Relaxed structures from a DFT study of InCp adsorbed on hydroxylated wurtzite ZnO(0001), with 5.6 bridging OH per nm²

They can include metastable forms and reference structures, such as a clean host or a free molecule. Learned potentials proposed many of the starting structures, and made any amorphous part.

A slab (C5H17InO54Zn48), relaxed in r2SCAN+rVV10 with the first 54 atoms held:
125
Lattice="11.174 0 0 -5.587 9.677 0 0 0 33" pbc="T T F"
H 0.863 1.576 5
H 6.45 1.576 5
H 0.863 4.802 5
H 6.45 4.801 5
H 0.863 8.027 5
H 6.45 8.027 5
O 0.86 1.577 5.964
O 6.447 1.577 5.964
O 3.672 3.197 5.997
O 9.259 3.197 5.997
O 0.86 4.803 5.964
O 6.447 4.803 5.964
O -1.915 6.423 5.997
O 3.672 6.423 5.997
O 0.86 8.028 5.964
O 6.447 8.029 5.964
O -1.915 9.648 5.997
O 3.672 9.649 5.997
Zn 4.475 1.585 6.592
Zn 10.062 1.585 6.592
Zn 1.898 3.19 6.626
Zn 7.486 3.19 6.626
Zn -1.112 4.81 6.592
Zn 4.475 4.81 6.592
Zn -3.688 6.416 6.626
Zn 1.899 6.416 6.626
Zn -1.112 8.036 6.592
Zn 4.475 8.036 6.592
Zn -3.688 9.642 6.626
Zn 1.898 9.642 6.626
O 4.606 1.587 8.586
O 10.193 1.587 8.586
O 1.752 3.179 8.559
O 7.339 3.179 8.559
O -0.981 4.812 8.586
O 4.606 4.812 8.586
O 1.752 6.405 8.559
O 7.339 6.405 8.559
O -0.981 8.038 8.586
O 4.606 8.038 8.586
O -3.836 9.63 8.559
O 1.752 9.63 8.559
Zn 3.638 3.2 9.166
Zn 9.225 3.2 9.166
Zn -1.949 6.425 9.166
Zn 3.638 6.425 9.166
Zn -1.949 9.651 9.166
Zn 3.638 9.651 9.166
Zn 0.864 1.565 9.272
Zn 6.451 1.565 9.272
Zn 0.864 4.791 9.272
Zn 6.451 4.79 9.272
Zn 0.864 8.016 9.272
Zn 6.451 8.016 9.272
O 3.614 3.162 11.122
O 9.199 3.226 11.14
O -1.986 6.445 11.133
O 3.585 6.396 11.142
O -1.99 9.603 11.124
O 3.585 9.656 11.138
O 0.865 1.571 11.209
O 6.486 1.601 11.235
O 0.887 4.778 11.247
O 6.459 4.811 11.22
O 6.423 8.028 11.206
O 0.897 8.026 11.258
Zn 4.561 1.538 11.681
Zn 10.14 1.592 11.707
Zn -1.03 4.846 11.726
Zn 4.554 4.782 11.707
Zn 4.529 8.028 11.71
Zn -1.017 8.03 11.791
Zn 1.812 3.143 11.907
Zn 7.391 3.228 11.921
Zn 1.784 6.394 11.944
Zn 7.364 6.44 11.895
Zn -3.815 9.627 11.888
Zn 1.783 9.662 11.943
O 4.571 1.435 13.603
O 10.098 1.629 13.64
O 4.525 4.707 13.643
O 4.432 8.012 13.644
O -1.023 4.93 13.676
O -0.961 8.019 13.737
O -3.86 9.62 13.836
O 1.87 3.065 13.901
O 7.427 3.313 13.938
O 7.316 6.482 13.856
O 7.37 0.063 13.982
O 1.791 6.308 14
Zn -1.829 3.276 14.338
Zn 3.732 6.343 14.345
Zn 9.299 0 14.357
Zn 6.339 1.707 14.432
Zn 3.768 3.056 14.367
Zn 0.781 4.636 14.387
Zn -1.977 6.476 14.413
Zn -1.99 9.633 14.413
Zn 6.295 4.881 14.501
Zn 0.864 8.027 14.482
Zn 6.233 8.053 14.532
Zn 0.695 1.524 14.564
O 5.299 2.923 15.726
O -0.204 3.283 15.664
O 5.321 6.337 15.691
O 5.311 9.644 15.677
O -1.884 6.618 16.389
O 0.673 8.127 16.439
H 5.068 2.558 16.589
H -0.295 3.424 16.611
H 5.188 6.246 16.639
H 5.268 9.636 16.637
H -2.701 6.325 16.806
In -1.426 8.79 16.755
H 0.806 7.273 16.865
H 1.256 1.314 18.373
H 3.551 2.672 18.486
C 2.226 0.89 18.594
C 3.442 1.607 18.646
C 4.476 0.715 18.938
H -3.825 8.426 18.94
C -3.099 9.223 18.858
H 5.519 0.955 19.087
C -1.682 9.079 19.059
H -1.196 8.225 19.514

A slab (C5H17InO54Zn48), relaxed in r2SCAN+rVV10 with the first 54 atoms held:
125
Lattice="11.174 0 0 -5.587 9.677 0 0 0 33" pbc="T T F"
H 0.863 1.576 5
H 6.45 1.576 5
H 0.863 4.802 5
H 6.45 4.801 5
H 0.863 8.027 5
H 6.45 8.027 5
O 0.86 1.577 5.964
O 6.447 1.577 5.964
O 3.672 3.197 5.997
O 9.259 3.197 5.997
O 0.86 4.803 5.964
O 6.447 4.803 5.964
O -1.915 6.423 5.997
O 3.672 6.423 5.997
O 0.86 8.028 5.964
O 6.447 8.029 5.964
O -1.915 9.648 5.997
O 3.672 9.649 5.997
Zn 4.475 1.585 6.592
Zn 10.062 1.585 6.592
Zn 1.898 3.19 6.626
Zn 7.486 3.19 6.626
Zn -1.112 4.81 6.592
Zn 4.475 4.81 6.592
Zn -3.688 6.416 6.626
Zn 1.899 6.416 6.626
Zn -1.112 8.036 6.592
Zn 4.475 8.036 6.592
Zn -3.688 9.642 6.626
Zn 1.898 9.642 6.626
O 4.606 1.587 8.586
O 10.193 1.587 8.586
O 1.752 3.179 8.559
O 7.339 3.179 8.559
O -0.981 4.812 8.586
O 4.606 4.812 8.586
O 1.752 6.405 8.559
O 7.339 6.405 8.559
O -0.981 8.038 8.586
O 4.606 8.038 8.586
O -3.836 9.63 8.559
O 1.752 9.63 8.559
Zn 3.638 3.2 9.166
Zn 9.225 3.2 9.166
Zn -1.949 6.425 9.166
Zn 3.638 6.425 9.166
Zn -1.949 9.651 9.166
Zn 3.638 9.651 9.166
Zn 0.864 1.565 9.272
Zn 6.451 1.565 9.272
Zn 0.864 4.791 9.272
Zn 6.451 4.79 9.272
Zn 0.864 8.016 9.272
Zn 6.451 8.016 9.272
O 3.599 3.153 11.124
O 9.173 3.205 11.138
O 3.615 6.389 11.123
O -1.972 6.452 11.139
O 3.586 9.623 11.141
O -1.987 9.672 11.134
O 0.838 1.575 11.207
O 0.867 4.796 11.21
O 6.487 4.827 11.235
O 0.888 8.004 11.247
O 6.46 8.037 11.219
O 6.484 1.575 11.258
Zn 10.118 1.578 11.71
Zn -1.032 4.818 11.706
Zn 4.562 4.764 11.682
Zn 4.556 8.01 11.706
Zn -1.029 8.074 11.726
Zn 4.569 1.579 11.792
Zn 1.774 3.175 11.89
Zn 7.372 3.21 11.942
Zn 1.813 6.369 11.906
Zn 7.393 6.454 11.918
Zn 1.785 9.619 11.943
Zn -3.811 9.664 11.9
O 10.021 1.565 13.644
O 4.574 4.664 13.606
O -1.072 4.856 13.64
O 4.525 7.938 13.641
O 4.626 1.57 13.737
O -1.02 8.159 13.676
O 1.73 3.166 13.839
O 1.728 0.024 13.861
O 1.871 6.29 13.901
O -3.74 6.539 13.932
O 7.373 3.289 13.98
O 1.792 9.534 13.998
Zn -1.825 6.504 14.337
Zn 3.732 9.573 14.344
Zn 3.61 0.026 14.416
Zn 3.601 3.184 14.415
Zn 9.302 3.229 14.357
Zn 6.345 4.935 14.426
Zn 3.77 6.287 14.362
Zn 0.783 7.863 14.387
Zn 0.647 1.598 14.534
Zn 6.453 1.576 14.479
Zn 6.292 8.099 14.512
Zn 0.698 4.749 14.564
O -0.273 3.196 15.678
O 5.314 6.173 15.713
O -0.203 6.513 15.665
O 5.317 9.57 15.693
O 3.707 0.178 16.391
O 6.27 1.672 16.436
H -0.321 3.195 16.638
H 5.096 5.828 16.587
H -0.297 6.657 16.611
H 5.182 9.49 16.642
In 4.178 2.349 16.758
H -2.695 9.562 16.812
H 6.392 0.814 16.857
H 1.378 4.66 18.418
H 3.733 5.915 18.524
C 2.331 4.193 18.628
C 3.579 4.854 18.672
C 2.536 2.836 18.88
C 4.575 3.915 18.946
H 1.776 2.071 18.962
C 3.947 2.628 19.065
H 5.63 4.106 19.085
H 4.4 1.749 19.507

A slab (C5H17InO54Zn48), relaxed in r2SCAN+rVV10 with the first 54 atoms held:
125
Lattice="11.174 0 0 -5.587 9.677 0 0 0 33" pbc="T T F"
H 0.863 1.576 5
H 6.45 1.576 5
H 0.863 4.802 5
H 6.45 4.801 5
H 0.863 8.027 5
H 6.45 8.027 5
O 0.86 1.577 5.964
O 6.447 1.577 5.964
O 3.672 3.197 5.997
O 9.259 3.197 5.997
O 0.86 4.803 5.964
O 6.447 4.803 5.964
O -1.915 6.423 5.997
O 3.672 6.423 5.997
O 0.86 8.028 5.964
O 6.447 8.029 5.964
O -1.915 9.648 5.997
O 3.672 9.649 5.997
Zn 4.475 1.585 6.592
Zn 10.062 1.585 6.592
Zn 1.898 3.19 6.626
Zn 7.486 3.19 6.626
Zn -1.112 4.81 6.592
Zn 4.475 4.81 6.592
Zn -3.688 6.416 6.626
Zn 1.899 6.416 6.626
Zn -1.112 8.036 6.592
Zn 4.475 8.036 6.592
Zn -3.688 9.642 6.626
Zn 1.898 9.642 6.626
O 4.606 1.587 8.586
O 10.193 1.587 8.586
O 1.752 3.179 8.559
O 7.339 3.179 8.559
O -0.981 4.812 8.586
O 4.606 4.812 8.586
O 1.752 6.405 8.559
O 7.339 6.405 8.559
O -0.981 8.038 8.586
O 4.606 8.038 8.586
O -3.836 9.63 8.559
O 1.752 9.63 8.559
Zn 3.638 3.2 9.166
Zn 9.225 3.2 9.166
Zn -1.949 6.425 9.166
Zn 3.638 6.425 9.166
Zn -1.949 9.651 9.166
Zn 3.638 9.651 9.166
Zn 0.864 1.565 9.272
Zn 6.451 1.565 9.272
Zn 0.864 4.791 9.272
Zn 6.451 4.79 9.272
Zn 0.864 8.016 9.272
Zn 6.451 8.016 9.272
O 3.595 3.151 11.124
O 9.171 3.205 11.141
O 3.617 6.387 11.124
O -1.978 6.454 11.14
O 3.587 9.619 11.141
O -1.981 9.669 11.133
O 0.834 1.577 11.202
O 0.864 4.801 11.209
O 6.483 4.827 11.239
O 0.888 8.004 11.246
O 6.458 8.037 11.219
O 6.484 1.578 11.257
Zn 10.116 1.575 11.709
Zn -1.036 4.821 11.702
Zn 4.558 4.761 11.689
Zn 4.555 8.007 11.715
Zn -1.028 8.07 11.728
Zn 4.569 1.579 11.792
Zn 1.769 3.176 11.884
Zn 7.369 3.212 11.946
Zn 1.815 6.371 11.908
Zn 7.388 6.455 11.923
Zn 1.785 9.621 11.939
Zn -3.809 9.667 11.886
O 10.016 1.56 13.642
O 4.561 4.645 13.612
O -1.08 4.863 13.636
O 4.624 1.565 13.737
O 4.531 7.931 13.651
O -1.013 8.145 13.68
O 1.739 0.038 13.841
O 1.71 3.17 13.831
O 1.874 6.295 13.904
O -3.754 6.542 13.941
O 7.372 3.289 13.995
O 1.791 9.541 13.987
Zn 9.307 3.229 14.339
Zn -1.838 6.503 14.344
Zn 3.607 0.01 14.41
Zn 3.578 3.166 14.416
Zn 6.331 4.934 14.432
Zn 3.774 6.279 14.373
Zn 0.795 7.869 14.388
Zn 3.726 9.566 14.351
Zn 0.644 1.594 14.538
Zn 6.441 1.572 14.483
Zn 6.308 8.126 14.508
Zn 0.693 4.757 14.553
O -0.285 3.206 15.68
O 5.291 6.124 15.738
O -0.208 6.52 15.674
O 5.32 9.582 15.673
O 3.645 0.129 16.383
O 6.194 1.586 16.438
H -0.314 3.192 16.641
H 5.045 5.743 16.591
H -0.248 6.549 16.634
H 5.269 9.501 16.63
In 4.084 2.279 16.76
H -1.227 9.275 16.753
H 6.863 2.081 16.922
H 1.332 4.453 18.538
H 3.552 5.932 18.452
C 3.513 4.867 18.64
C 2.338 4.087 18.694
C 4.612 4.037 18.873
H 5.648 4.342 18.944
C 2.691 2.764 18.968
H 2.021 1.931 19.124
C 4.126 2.703 19.066
H 4.69 1.883 19.495

A slab (C5H17InO54Zn48), relaxed in r2SCAN+rVV10 with the first 54 atoms held:
125
Lattice="11.174 0 0 -5.587 9.677 0 0 0 33" pbc="T T F"
H 0.863 1.576 5
H 6.45 1.576 5
H 0.863 4.802 5
H 6.45 4.801 5
H 0.863 8.027 5
H 6.45 8.027 5
O 0.86 1.577 5.964
O 6.447 1.577 5.964
O 3.672 3.197 5.997
O 9.259 3.197 5.997
O 0.86 4.803 5.964
O 6.447 4.803 5.964
O -1.915 6.423 5.997
O 3.672 6.423 5.997
O 0.86 8.028 5.964
O 6.447 8.029 5.964
O -1.915 9.648 5.997
O 3.672 9.649 5.997
Zn 4.475 1.585 6.592
Zn 10.062 1.585 6.592
Zn 1.898 3.19 6.626
Zn 7.486 3.19 6.626
Zn -1.112 4.81 6.592
Zn 4.475 4.81 6.592
Zn -3.688 6.416 6.626
Zn 1.899 6.416 6.626
Zn -1.112 8.036 6.592
Zn 4.475 8.036 6.592
Zn -3.688 9.642 6.626
Zn 1.898 9.642 6.626
O 4.606 1.587 8.586
O 10.193 1.587 8.586
O 1.752 3.179 8.559
O 7.339 3.179 8.559
O -0.981 4.812 8.586
O 4.606 4.812 8.586
O 1.752 6.405 8.559
O 7.339 6.405 8.559
O -0.981 8.038 8.586
O 4.606 8.038 8.586
O -3.836 9.63 8.559
O 1.752 9.63 8.559
Zn 3.638 3.2 9.166
Zn 9.225 3.2 9.166
Zn -1.949 6.425 9.166
Zn 3.638 6.425 9.166
Zn -1.949 9.651 9.166
Zn 3.638 9.651 9.166
Zn 0.864 1.565 9.272
Zn 6.451 1.565 9.272
Zn 0.864 4.791 9.272
Zn 6.451 4.79 9.272
Zn 0.864 8.016 9.272
Zn 6.451 8.016 9.272
O 3.597 0.005 11.123
O 3.621 3.154 11.117
O 9.181 3.222 11.15
O -1.979 6.449 11.131
O 3.599 6.386 11.137
O 3.589 9.625 11.143
O 0.825 1.562 11.198
O 0.869 4.796 11.228
O 6.479 4.828 11.242
O 0.896 7.999 11.239
O 6.45 8.024 11.215
O 6.495 1.577 11.255
Zn 10.111 1.581 11.716
Zn -1.037 4.839 11.726
Zn 4.557 4.769 11.707
Zn 4.55 8.008 11.717
Zn -1.028 8.073 11.69
Zn 4.58 1.575 11.791
Zn 1.794 3.148 11.835
Zn 7.372 3.215 11.943
Zn 1.803 6.382 11.938
Zn 7.395 6.455 11.93
Zn -3.815 9.65 11.884
Zn 1.785 9.616 11.944
O 4.545 4.661 13.637
O -1.021 8.176 13.609
O 4.647 1.569 13.732
O 10.014 1.591 13.655
O -1.049 4.923 13.681
O 4.506 7.939 13.654
O 1.771 3.081 13.781
O -3.868 9.676 13.832
O -3.738 6.537 13.934
O 7.387 3.307 13.992
O 1.818 6.294 13.981
O 1.793 9.538 13.981
Zn -1.853 3.269 14.342
Zn 3.599 0.013 14.376
Zn 0.773 4.65 14.385
Zn 6.335 4.948 14.423
Zn 3.75 6.295 14.386
Zn -1.828 6.573 14.4
Zn 3.72 9.585 14.354
Zn 0.653 1.555 14.527
Zn 6.464 1.577 14.475
Zn 3.619 3.146 14.453
Zn 0.739 7.918 14.458
Zn 6.287 8.093 14.534
O -0.209 3.266 15.654
O 5.316 6.195 15.713
O 5.311 9.603 15.674
O -0.483 7.077 15.857
O 3.639 0.105 16.337
O 6.26 1.594 16.428
H -0.178 6.484 16.549
H -0.186 3.271 16.616
H 5.126 5.874 16.604
H 5.254 9.548 16.632
H -1.37 9.081 16.671
In 4.144 2.197 16.782
H 6.893 2.15 16.891
H 1.851 4.938 18.725
H 4.373 5.82 18.699
C 2.733 4.321 18.832
C 4.069 4.785 18.799
C 2.746 2.942 19.021
C 4.925 3.697 18.963
H 6.003 3.73 19.044
H 1.889 2.293 19.134
C 4.119 2.514 19.085
H 4.459 1.565 19.481

A slab (C5H17InO54Zn48), relaxed in r2SCAN+rVV10 with the first 54 atoms held:
125
Lattice="11.174 0 0 -5.587 9.677 0 0 0 33" pbc="T T F"
H 0.863 1.576 5
H 6.45 1.576 5
H 0.863 4.802 5
H 6.45 4.801 5
H 0.863 8.027 5
H 6.45 8.027 5
O 0.86 1.577 5.964
O 6.447 1.577 5.964
O 3.672 3.197 5.997
O 9.259 3.197 5.997
O 0.86 4.803 5.964
O 6.447 4.803 5.964
O -1.915 6.423 5.997
O 3.672 6.423 5.997
O 0.86 8.028 5.964
O 6.447 8.029 5.964
O -1.915 9.648 5.997
O 3.672 9.649 5.997
Zn 4.475 1.585 6.592
Zn 10.062 1.585 6.592
Zn 1.898 3.19 6.626
Zn 7.486 3.19 6.626
Zn -1.112 4.81 6.592
Zn 4.475 4.81 6.592
Zn -3.688 6.416 6.626
Zn 1.899 6.416 6.626
Zn -1.112 8.036 6.592
Zn 4.475 8.036 6.592
Zn -3.688 9.642 6.626
Zn 1.898 9.642 6.626
O 4.606 1.587 8.586
O 10.193 1.587 8.586
O 1.752 3.179 8.559
O 7.339 3.179 8.559
O -0.981 4.812 8.586
O 4.606 4.812 8.586
O 1.752 6.405 8.559
O 7.339 6.405 8.559
O -0.981 8.038 8.586
O 4.606 8.038 8.586
O -3.836 9.63 8.559
O 1.752 9.63 8.559
Zn 3.638 3.2 9.166
Zn 9.225 3.2 9.166
Zn -1.949 6.425 9.166
Zn 3.638 6.425 9.166
Zn -1.949 9.651 9.166
Zn 3.638 9.651 9.166
Zn 0.864 1.565 9.272
Zn 6.451 1.565 9.272
Zn 0.864 4.791 9.272
Zn 6.451 4.79 9.272
Zn 0.864 8.016 9.272
Zn 6.451 8.016 9.272
O 3.644 3.175 11.123
O 9.196 3.226 11.123
O -1.957 6.439 11.138
O 3.62 6.382 11.147
O -2.009 9.58 11.132
O 0.849 1.585 11.22
O 6.479 1.588 11.217
O 0.911 4.772 11.228
O 6.463 4.81 11.204
O 6.408 8.067 11.192
O 3.59 9.674 11.15
O 0.869 8.024 11.289
Zn 4.555 1.526 11.667
Zn -1.007 4.816 11.714
Zn 4.525 8.036 11.718
Zn 10.128 1.623 11.768
Zn 4.586 4.772 11.787
Zn 7.353 6.457 11.807
Zn -1.047 8.03 11.849
Zn 1.84 3.142 11.896
Zn 7.389 3.216 11.911
Zn 1.812 6.382 11.9
Zn -3.83 9.646 11.917
Zn 1.785 9.674 11.929
O 4.563 1.36 13.565
O -0.924 4.893 13.647
O 10.036 1.715 13.707
O 4.636 4.697 13.733
O 7.313 6.597 13.73
O 4.402 8.03 13.652
O 1.949 3.08 13.872
O 7.377 3.25 13.87
O 1.839 6.326 13.944
O -1.024 7.97 13.864
O -3.922 9.666 13.872
O 7.345 0.02 13.989
Zn 9.293 0.036 14.344
Zn -2.031 6.357 14.325
Zn 0.864 7.984 14.306
Zn 6.307 1.702 14.421
Zn 3.848 3.023 14.387
Zn 0.863 4.63 14.367
Zn 3.79 6.326 14.364
Zn -1.897 3.386 14.52
Zn 6.208 8.08 14.517
Zn -2.038 9.619 14.451
Zn 0.67 1.595 14.556
Zn 6.503 4.945 14.561
O -0.046 3.25 15.7
O -2.759 4.996 15.701
O 5.432 6.404 15.685
O 5.244 9.659 15.726
O 5.179 2.595 15.857
H 4.725 1.859 16.315
O 3.695 0.203 16.352
H 5.415 6.298 16.64
H -0.493 8.463 16.608
H -0.016 3.261 16.66
H -2.781 5.082 16.657
C 0.398 7.842 16.72
H 5.115 9.636 16.678
H 2.83 0.208 16.768
H -0.402 5.755 16.762
C 0.442 6.424 16.869
C 1.727 8.325 16.913
H 2.025 9.364 16.875
C 1.782 6.043 17.13
C 2.573 7.218 17.16
H 2.145 5.032 17.26
H 3.64 7.267 17.311
In 0.936 7.422 19.231

A slab (H12O54Zn48), relaxed in r2SCAN+rVV10 with the first 54 atoms held:
114
Lattice="11.174 0 0 -5.587 9.677 0 0 0 29" pbc="T T F"
H 0.863 1.576 5
H 6.45 1.576 5
H 0.863 4.802 5
H 6.45 4.801 5
H 0.863 8.027 5
H 6.45 8.027 5
O 0.86 1.577 5.964
O 6.447 1.577 5.964
O 3.672 3.197 5.997
O 9.259 3.197 5.997
O 0.86 4.803 5.964
O 6.447 4.803 5.964
O -1.915 6.423 5.997
O 3.672 6.423 5.997
O 0.86 8.028 5.964
O 6.447 8.029 5.964
O -1.915 9.648 5.997
O 3.672 9.649 5.997
Zn 4.475 1.585 6.592
Zn 10.062 1.585 6.592
Zn 1.898 3.19 6.626
Zn 7.486 3.19 6.626
Zn -1.112 4.81 6.592
Zn 4.475 4.81 6.592
Zn -3.688 6.416 6.626
Zn 1.899 6.416 6.626
Zn -1.112 8.036 6.592
Zn 4.475 8.036 6.592
Zn -3.688 9.642 6.626
Zn 1.898 9.642 6.626
O 4.606 1.587 8.586
O 10.193 1.587 8.586
O 1.752 3.179 8.559
O 7.339 3.179 8.559
O -0.981 4.812 8.586
O 4.606 4.812 8.586
O 1.752 6.405 8.559
O 7.339 6.405 8.559
O -0.981 8.038 8.586
O 4.606 8.038 8.586
O -3.836 9.63 8.559
O 1.752 9.63 8.559
Zn 3.638 3.2 9.166
Zn 9.225 3.2 9.166
Zn -1.949 6.425 9.166
Zn 3.638 6.425 9.166
Zn -1.949 9.651 9.166
Zn 3.638 9.651 9.166
Zn 0.864 1.565 9.272
Zn 6.451 1.565 9.272
Zn 0.864 4.791 9.272
Zn 6.451 4.79 9.272
Zn 0.864 8.016 9.272
Zn 6.451 8.016 9.272
O 9.196 0.011 11.141
O 3.652 3.184 11.124
O 9.2 3.192 11.132
O 3.603 6.427 11.12
O 0.808 1.563 11.221
O 6.468 1.604 11.211
O 0.919 4.758 11.195
O 6.435 4.853 11.209
O -1.952 6.43 11.151
O 6.432 8.036 11.199
O -1.977 9.567 11.2
O 0.887 8.025 11.268
Zn 4.566 1.556 11.676
Zn -0.989 4.791 11.683
Zn 4.53 8.049 11.734
Zn 7.375 3.251 11.847
Zn 4.54 4.833 11.774
Zn -0.978 7.966 11.848
Zn 7.395 0.003 11.905
Zn 10.107 1.599 11.888
Zn 1.82 3.127 11.859
Zn 1.81 6.363 11.905
Zn 7.375 6.452 11.886
Zn -3.873 9.643 11.893
O 4.576 1.433 13.63
O -0.872 4.821 13.593
O 4.492 8.078 13.644
O 4.477 4.844 13.711
O 9.996 1.684 13.848
O 1.947 2.983 13.789
O 7.322 3.374 13.806
O -3.775 6.537 13.835
O 7.328 0.117 13.886
O 1.782 6.258 13.872
O -3.845 9.639 13.88
O -0.906 7.926 13.977
Zn -1.974 9.522 13.999
Zn 3.794 3.123 14.325
Zn 6.373 1.754 14.355
Zn 9.214 3.386 14.399
Zn 0.909 4.576 14.397
Zn -1.932 6.245 14.405
Zn 1.045 8.008 14.424
Zn 6.297 4.953 14.478
Zn 3.679 6.513 14.527
Zn 6.252 8.067 14.554
Zn 3.664 9.613 14.569
Zn 0.673 1.621 14.685
O 5.341 2.97 15.689
O 5.461 6.411 15.717
O 2.614 8.041 15.743
O 11.01 0.004 15.758
O 0.502 3.325 15.882
O -2.144 4.82 15.862
H -0.264 3.567 16.414
H 8.276 4.843 16.46
H 5.171 2.765 16.612
H 10.96 0.004 16.717
H 5.406 6.39 16.676
H 2.545 7.998 16.7
